Relaxed structures from a DFT study of Nb(N(CH3)2)2 adsorbed on Si-terminated NbSi2(10-12)

They can include metastable forms and reference structures, such as a clean host or a free molecule. Learned potentials proposed many of the starting structures, and made any amorphous part.

A slab (C4H12N2Nb28Si60), relaxed in rev-vdW-DF2 with the first 45 atoms held:
106
Lattice="14.3393 0 0 -4.658 10.7008 0 0 0 25" pbc="T T F"
Si 10.837 1.617 6
Si 6.56 2.243 6.037
Si -0.275 5.184 6
Si 9.787 5.81 6.037
Si 2.952 8.751 6
Si -1.325 9.377 6.037
Si 13.782 0.504 6.487
Si 2.67 4.071 6.487
Si 5.897 7.638 6.487
Nb 8.364 0.541 6.881
Si 4.105 1.081 6.863
Nb 11.592 4.108 6.881
Si 7.332 4.648 6.863
Nb 0.479 7.674 6.881
Si 10.559 8.215 6.863
Nb 0.284 2.986 7.313
Nb 3.511 6.553 7.313
Nb 6.738 10.12 7.313
Nb 1.702 0.082 7.744
Nb 4.929 3.648 7.744
Nb 8.156 7.215 7.744
Si 9.119 3.031 7.763
Si -1.993 6.598 7.763
Si 1.234 10.165 7.763
Si 12.238 1.901 8.138
Si 1.126 5.468 8.138
Si 4.353 9.035 8.138
Si 6.803 2.023 8.588
Si 2.526 2.649 8.626
Si 10.03 5.59 8.588
Si 5.753 6.216 8.626
Si -1.082 9.157 8.588
Si 8.981 9.783 8.626
Si 9.748 0.911 9.076
Si -1.364 4.478 9.076
Si 1.863 8.045 9.076
Nb 4.331 0.947 9.47
Si 0.071 1.487 9.451
Nb 7.558 4.514 9.47
Si 3.298 5.054 9.451
Nb 10.785 8.081 9.47
Si 6.525 8.621 9.451
Nb 10.589 3.393 9.901
Nb -0.523 6.96 9.901
Nb 2.704 10.526 9.901
Nb 12.009 0.471 10.297
Si 5.081 3.421 10.328
Nb 0.887 4.059 10.32
Si 8.32 6.99 10.317
Nb 4.12 7.643 10.332
Si -2.798 10.557 10.322
Si 8.2 2.296 10.71
Si 11.454 5.869 10.716
Si 0.34 9.434 10.715
Si 12.836 3.066 11.178
Si 1.72 6.636 11.176
Si 9.188 9.553 11.233
Si 4.955 10.185 11.151
Si 2.718 2.429 11.271
Si 5.936 5.997 11.264
Si 5.72 1.319 11.709
Si 8.943 4.891 11.705
Si -2.186 8.462 11.72
Nb 0.294 1.376 12.046
Si 10.399 1.873 11.996
Nb 6.77 8.524 12.031
Nb 3.532 4.951 12.052
Si -0.674 5.483 12.22
Si 2.569 9.031 12.235
Nb 3.37 0.202 12.408
Nb 6.591 3.771 12.425
Nb 9.81 7.334 12.403
Si 12.194 0.315 12.938
Nb 8.028 0.9 12.871
Si 1.122 3.852 12.947
Nb 11.18 4.448 12.861
Nb 0.074 8.029 12.873
Si 4.382 7.424 12.968
Si 4.22 2.644 13.207
Si 7.424 6.215 13.202
Si -3.721 9.786 13.201
Si 12.906 2.682 13.602
Si 1.767 6.255 13.584
Si -2.209 6.863 13.618
Si 1.052 10.436 13.619
Si 8.843 3.274 13.692
Si 5.08 9.803 13.674
Nb 10.61 1.666 14.662
H 7.619 9.494 15.257
N 5.603 10.152 15.412
C 6.798 9.507 15.989
H 3.594 10.571 15.969
H 6.572 8.463 16.27
C 4.493 10.098 16.39
N 10.984 2.33 16.517
H 13.082 2.113 16.578
H 4.252 9.049 16.64
H 8.911 2.661 16.798
H 7.122 10.056 16.888
C 12.261 2.536 17.174
C 9.87 2.833 17.309
H 12.458 3.617 17.319
H 4.785 10.622 17.315
H 9.972 3.922 17.48
H 12.275 2.055 18.171
H 9.825 2.333 18.296

A slab (C4H12N2Nb28Si60), relaxed in rev-vdW-DF2 with the first 45 atoms held:
106
Lattice="14.3393 0 0 -4.658 10.7008 0 0 0 25" pbc="T T F"
Si 10.837 1.617 6
Si 6.56 2.243 6.037
Si -0.275 5.184 6
Si 9.787 5.81 6.037
Si 2.952 8.751 6
Si -1.325 9.377 6.037
Si 13.782 0.504 6.487
Si 2.67 4.071 6.487
Si 5.897 7.638 6.487
Nb 8.364 0.541 6.881
Si 4.105 1.081 6.863
Nb 11.592 4.108 6.881
Si 7.332 4.648 6.863
Nb 0.479 7.674 6.881
Si 10.559 8.215 6.863
Nb 0.284 2.986 7.313
Nb 3.511 6.553 7.313
Nb 6.738 10.12 7.313
Nb 1.702 0.082 7.744
Nb 4.929 3.648 7.744
Nb 8.156 7.215 7.744
Si 9.119 3.031 7.763
Si -1.993 6.598 7.763
Si 1.234 10.165 7.763
Si 12.238 1.901 8.138
Si 1.126 5.468 8.138
Si 4.353 9.035 8.138
Si 6.803 2.023 8.588
Si 2.526 2.649 8.626
Si 10.03 5.59 8.588
Si 5.753 6.216 8.626
Si -1.082 9.157 8.588
Si 8.981 9.783 8.626
Si 9.748 0.911 9.076
Si -1.364 4.478 9.076
Si 1.863 8.045 9.076
Nb 4.331 0.947 9.47
Si 0.071 1.487 9.451
Nb 7.558 4.514 9.47
Si 3.298 5.054 9.451
Nb 10.785 8.081 9.47
Si 6.525 8.621 9.451
Nb 10.589 3.393 9.901
Nb -0.523 6.96 9.901
Nb 2.704 10.526 9.901
Nb 12.012 0.471 10.287
Si 5.084 3.424 10.326
Nb 0.891 4.06 10.324
Si 8.319 6.989 10.321
Nb 4.123 7.648 10.334
Si -2.798 10.555 10.319
Si 8.201 2.299 10.715
Si 11.441 5.877 10.727
Si 0.341 9.432 10.717
Si 12.853 3.064 11.162
Si 1.724 6.638 11.176
Si 9.187 9.557 11.236
Si 4.942 10.188 11.166
Si 2.73 2.436 11.26
Si 5.938 5.998 11.265
Si 5.708 1.323 11.71
Si 8.95 4.887 11.724
Si -2.187 8.451 11.723
Nb 0.323 1.385 12.038
Si 10.39 1.836 11.985
Nb 6.77 8.529 12.042
Nb 3.536 4.955 12.052
Si -0.665 5.464 12.221
Si 2.57 9.036 12.242
Nb 3.36 0.204 12.404
Nb 6.596 3.769 12.427
Nb 9.8 7.337 12.408
Nb 11.204 4.383 12.838
Si 12.249 0.366 12.889
Nb 8.002 0.898 12.872
Nb 0.066 8.021 12.869
Si 1.137 3.851 12.961
Si 4.396 7.468 12.97
Si 4.206 2.648 13.21
Si 7.416 6.218 13.198
Si -3.709 9.778 13.196
Si 1.783 6.274 13.584
Si -2.208 6.821 13.605
Si 1.039 10.432 13.612
Si 13.03 2.722 13.738
Si 8.84 3.263 13.714
Si 5.189 9.949 13.726
Nb 10.712 1.717 14.485
H 7.624 9.318 15.296
H 13.761 0.412 15.475
N 12.819 2.311 15.535
N 5.718 10.233 15.486
H 8.425 0.162 16.044
H 12.182 4.292 15.954
C 6.803 9.393 16.022
C 13.681 1.283 16.137
H 6.431 8.371 16.222
H 0.36 1.68 16.304
C 12.763 3.488 16.426
C 4.612 10.299 16.465
H -0.559 3.867 16.64
H 4.258 9.284 16.726
H 7.188 9.814 16.965
H 13.271 0.961 17.109
H 9.612 0.091 17.391
H 12.286 3.215 17.382

A slab (C4H12N2Nb28Si60), relaxed in rev-vdW-DF2 with the first 45 atoms held:
106
Lattice="14.3393 0 0 -4.658 10.7008 0 0 0 25" pbc="T T F"
Si 10.837 1.617 6
Si 6.56 2.243 6.037
Si -0.275 5.184 6
Si 9.787 5.81 6.037
Si 2.952 8.751 6
Si -1.325 9.377 6.037
Si 13.782 0.504 6.487
Si 2.67 4.071 6.487
Si 5.897 7.638 6.487
Nb 8.364 0.541 6.881
Si 4.105 1.081 6.863
Nb 11.592 4.108 6.881
Si 7.332 4.648 6.863
Nb 0.479 7.674 6.881
Si 10.559 8.215 6.863
Nb 0.284 2.986 7.313
Nb 3.511 6.553 7.313
Nb 6.738 10.12 7.313
Nb 1.702 0.082 7.744
Nb 4.929 3.648 7.744
Nb 8.156 7.215 7.744
Si 9.119 3.031 7.763
Si -1.993 6.598 7.763
Si 1.234 10.165 7.763
Si 12.238 1.901 8.138
Si 1.126 5.468 8.138
Si 4.353 9.035 8.138
Si 6.803 2.023 8.588
Si 2.526 2.649 8.626
Si 10.03 5.59 8.588
Si 5.753 6.216 8.626
Si -1.082 9.157 8.588
Si 8.981 9.783 8.626
Si 9.748 0.911 9.076
Si -1.364 4.478 9.076
Si 1.863 8.045 9.076
Nb 4.331 0.947 9.47
Si 0.071 1.487 9.451
Nb 7.558 4.514 9.47
Si 3.298 5.054 9.451
Nb 10.785 8.081 9.47
Si 6.525 8.621 9.451
Nb 10.589 3.393 9.901
Nb -0.523 6.96 9.901
Nb 2.704 10.526 9.901
Nb 12.004 0.505 10.315
Si 5.092 3.415 10.314
Nb 0.899 4.041 10.296
Si 8.308 6.992 10.319
Nb 4.12 7.624 10.322
Si -2.793 10.552 10.325
Si 8.227 2.296 10.723
Si 11.432 5.867 10.727
Si 0.322 9.443 10.733
Si 2.74 2.421 11.239
Si 12.821 3.032 11.179
Si 1.749 6.617 11.156
Si 4.953 10.208 11.18
Si 5.969 6.005 11.255
Si 9.176 9.58 11.26
Si 5.696 1.311 11.728
Si 8.931 4.896 11.71
Si -2.177 8.454 11.731
Nb 3.578 4.944 12.03
Si -0.719 5.396 11.974
Nb 6.77 8.518 12.037
Nb 0.326 1.395 12.052
Si 2.576 9.016 12.216
Si 10.469 1.9 12.268
Nb 3.341 0.197 12.417
Nb 6.578 3.769 12.402
Nb 9.797 7.354 12.423
Nb 0.087 7.888 12.832
Si 12.296 0.297 12.943
Nb 7.949 0.872 12.874
Si 1.175 3.946 12.91
Nb 11.195 4.468 12.886
Si 4.393 7.407 12.957
Si 4.169 2.639 13.206
Si 7.428 6.202 13.225
Si -3.7 9.779 13.216
Si -1.159 2.98 13.616
Si 8.903 3.296 13.596
Si 5.005 9.815 13.584
Si 1.026 10.355 13.593
Si 1.949 6.192 13.734
Si -2.451 6.862 13.861
Nb -0.422 5.535 14.446
H 2.08 3.808 15.545
N 1.676 5.895 15.552
H -0.909 8.707 15.594
N -1.957 6.868 15.662
H 1.57 7.982 15.897
H 11.127 5.207 16.078
C 2.227 4.686 16.19
C -1.557 8.14 16.279
H 3.311 4.797 16.378
C 1.92 7.071 16.404
H -2.442 8.761 16.51
C 11.474 6.132 16.562
H 2.999 7.182 16.621
H 10.589 6.744 16.815
H 1.722 4.504 17.154
H -1.004 7.956 17.216
H 1.381 6.967 17.361
H -2.343 5.869 17.498

A slab (C4H12N2Nb28Si60), relaxed in rev-vdW-DF2 with the first 45 atoms held:
106
Lattice="14.3393 0 0 -4.658 10.7008 0 0 0 25" pbc="T T F"
Si 10.837 1.617 6
Si 6.56 2.243 6.037
Si -0.275 5.184 6
Si 9.787 5.81 6.037
Si 2.952 8.751 6
Si -1.325 9.377 6.037
Si 13.782 0.504 6.487
Si 2.67 4.071 6.487
Si 5.897 7.638 6.487
Nb 8.364 0.541 6.881
Si 4.105 1.081 6.863
Nb 11.592 4.108 6.881
Si 7.332 4.648 6.863
Nb 0.479 7.674 6.881
Si 10.559 8.215 6.863
Nb 0.284 2.986 7.313
Nb 3.511 6.553 7.313
Nb 6.738 10.12 7.313
Nb 1.702 0.082 7.744
Nb 4.929 3.648 7.744
Nb 8.156 7.215 7.744
Si 9.119 3.031 7.763
Si -1.993 6.598 7.763
Si 1.234 10.165 7.763
Si 12.238 1.901 8.138
Si 1.126 5.468 8.138
Si 4.353 9.035 8.138
Si 6.803 2.023 8.588
Si 2.526 2.649 8.626
Si 10.03 5.59 8.588
Si 5.753 6.216 8.626
Si -1.082 9.157 8.588
Si 8.981 9.783 8.626
Si 9.748 0.911 9.076
Si -1.364 4.478 9.076
Si 1.863 8.045 9.076
Nb 4.331 0.947 9.47
Si 0.071 1.487 9.451
Nb 7.558 4.514 9.47
Si 3.298 5.054 9.451
Nb 10.785 8.081 9.47
Si 6.525 8.621 9.451
Nb 10.589 3.393 9.901
Nb -0.523 6.96 9.901
Nb 2.704 10.526 9.901
Nb 12.009 0.47 10.297
Si 5.081 3.421 10.328
Nb 0.887 4.059 10.32
Si 8.321 6.99 10.317
Nb 4.12 7.643 10.331
Si -2.798 10.557 10.322
Si 8.2 2.296 10.71
Si 11.454 5.869 10.716
Si 0.34 9.434 10.715
Si 12.836 3.065 11.178
Si 1.72 6.636 11.176
Si 9.188 9.553 11.233
Si 4.955 10.185 11.151
Si 2.718 2.429 11.27
Si 5.936 5.996 11.265
Si 5.72 1.319 11.709
Si 8.943 4.891 11.706
Si -2.185 8.461 11.72
Nb 0.294 1.376 12.046
Si 10.399 1.874 11.996
Nb 6.77 8.524 12.031
Nb 3.532 4.951 12.052
Si -0.674 5.483 12.22
Si 2.57 9.03 12.235
Nb 3.37 0.202 12.408
Nb 6.593 3.77 12.426
Nb 9.81 7.334 12.404
Si 12.193 0.316 12.938
Nb 8.028 0.9 12.871
Si 1.123 3.852 12.947
Nb 11.18 4.448 12.861
Nb 0.075 8.029 12.873
Si 4.382 7.423 12.967
Si 4.221 2.644 13.207
Si 7.424 6.215 13.203
Si -3.72 9.786 13.201
Si 12.91 2.687 13.601
Si 1.768 6.254 13.584
Si -2.208 6.863 13.618
Si 1.052 10.436 13.618
Si 8.845 3.272 13.695
Si 5.079 9.803 13.674
Nb 10.616 1.665 14.663
H 7.615 9.486 15.26
N 5.602 10.153 15.412
C 6.793 9.501 15.99
H 3.596 10.587 15.968
H 6.562 8.457 16.268
C 4.493 10.111 16.392
N 11.007 2.312 16.52
H 13.089 1.96 16.552
H 4.247 9.065 16.649
H 8.964 2.771 16.832
H 7.117 10.045 16.892
C 12.305 2.433 17.161
C 9.939 2.878 17.332
H 12.574 3.498 17.305
H 4.788 10.641 17.312
H 10.113 3.957 17.51
H 12.302 1.948 18.156
H 9.877 2.375 18.316

A slab (C4H12N2Nb28Si60), relaxed in rev-vdW-DF2 with the first 45 atoms held:
106
Lattice="14.3393 0 0 -4.658 10.7008 0 0 0 25" pbc="T T F"
Si 10.837 1.617 6
Si 6.56 2.243 6.037
Si -0.275 5.184 6
Si 9.787 5.81 6.037
Si 2.952 8.751 6
Si -1.325 9.377 6.037
Si 13.782 0.504 6.487
Si 2.67 4.071 6.487
Si 5.897 7.638 6.487
Nb 8.364 0.541 6.881
Si 4.105 1.081 6.863
Nb 11.592 4.108 6.881
Si 7.332 4.648 6.863
Nb 0.479 7.674 6.881
Si 10.559 8.215 6.863
Nb 0.284 2.986 7.313
Nb 3.511 6.553 7.313
Nb 6.738 10.12 7.313
Nb 1.702 0.082 7.744
Nb 4.929 3.648 7.744
Nb 8.156 7.215 7.744
Si 9.119 3.031 7.763
Si -1.993 6.598 7.763
Si 1.234 10.165 7.763
Si 12.238 1.901 8.138
Si 1.126 5.468 8.138
Si 4.353 9.035 8.138
Si 6.803 2.023 8.588
Si 2.526 2.649 8.626
Si 10.03 5.59 8.588
Si 5.753 6.216 8.626
Si -1.082 9.157 8.588
Si 8.981 9.783 8.626
Si 9.748 0.911 9.076
Si -1.364 4.478 9.076
Si 1.863 8.045 9.076
Nb 4.331 0.947 9.47
Si 0.071 1.487 9.451
Nb 7.558 4.514 9.47
Si 3.298 5.054 9.451
Nb 10.785 8.081 9.47
Si 6.525 8.621 9.451
Nb 10.589 3.393 9.901
Nb -0.523 6.96 9.901
Nb 2.704 10.526 9.901
Nb 12.006 0.483 10.313
Si 5.071 3.419 10.311
Nb 0.886 4.061 10.319
Si 8.315 6.996 10.319
Nb 4.118 7.636 10.323
Si -2.792 10.555 10.309
Si 8.214 2.29 10.714
Si 11.449 5.874 10.741
Si 0.336 9.439 10.708
Si 12.841 3.073 11.142
Si 5.949 6.006 11.239
Si 1.722 6.628 11.173
Si 9.19 9.554 11.227
Si 4.96 10.202 11.177
Si 2.73 2.429 11.254
Si 5.711 1.323 11.711
Si 8.969 4.901 11.706
Si -2.176 8.472 11.695
Nb 0.318 1.361 12.005
Si 10.426 1.882 12.059
Nb 3.531 4.945 12.052
Nb 6.776 8.531 12.051
Si -0.667 5.492 12.238
Si 2.578 9.034 12.219
Nb 3.363 0.205 12.4
Nb 6.563 3.784 12.39
Nb 9.809 7.348 12.408
Nb 7.991 0.874 12.891
Si 1.127 3.869 12.938
Nb 0.075 8.037 12.874
Si 12.233 0.283 12.979
Nb 11.206 4.45 12.995
Si 4.391 7.351 12.955
Si 4.208 2.631 13.213
Si 7.406 6.22 13.2
Si -3.709 9.784 13.195
Si 13.025 2.582 13.501
Si 8.724 3.254 13.595
Si 1.772 6.275 13.586
Si -2.203 6.938 13.607
Si 4.925 9.711 13.577
Si 1.029 10.43 13.608
Nb 10.757 2.06 14.672
N 11.17 4.153 15.29
H 9.146 4.823 15.541
H -1.052 3.929 15.58
H 8.484 10.653 15.946
C 12.41 4.376 16.066
C 10.116 4.853 16.055
N 11.288 0.889 16.184
H -1.737 5.461 16.173
H 10.39 5.916 16.191
H 9.352 1.683 16.558
C 7.63 10.655 16.638
H 7.218 9.627 16.683
C 10.109 0.999 17.028
H 12.321 3.941 17.08
H 9.994 4.406 17.062
H 9.591 0.03 17.153
H 12.651 0.216 17.649
H 10.342 1.429 18.02
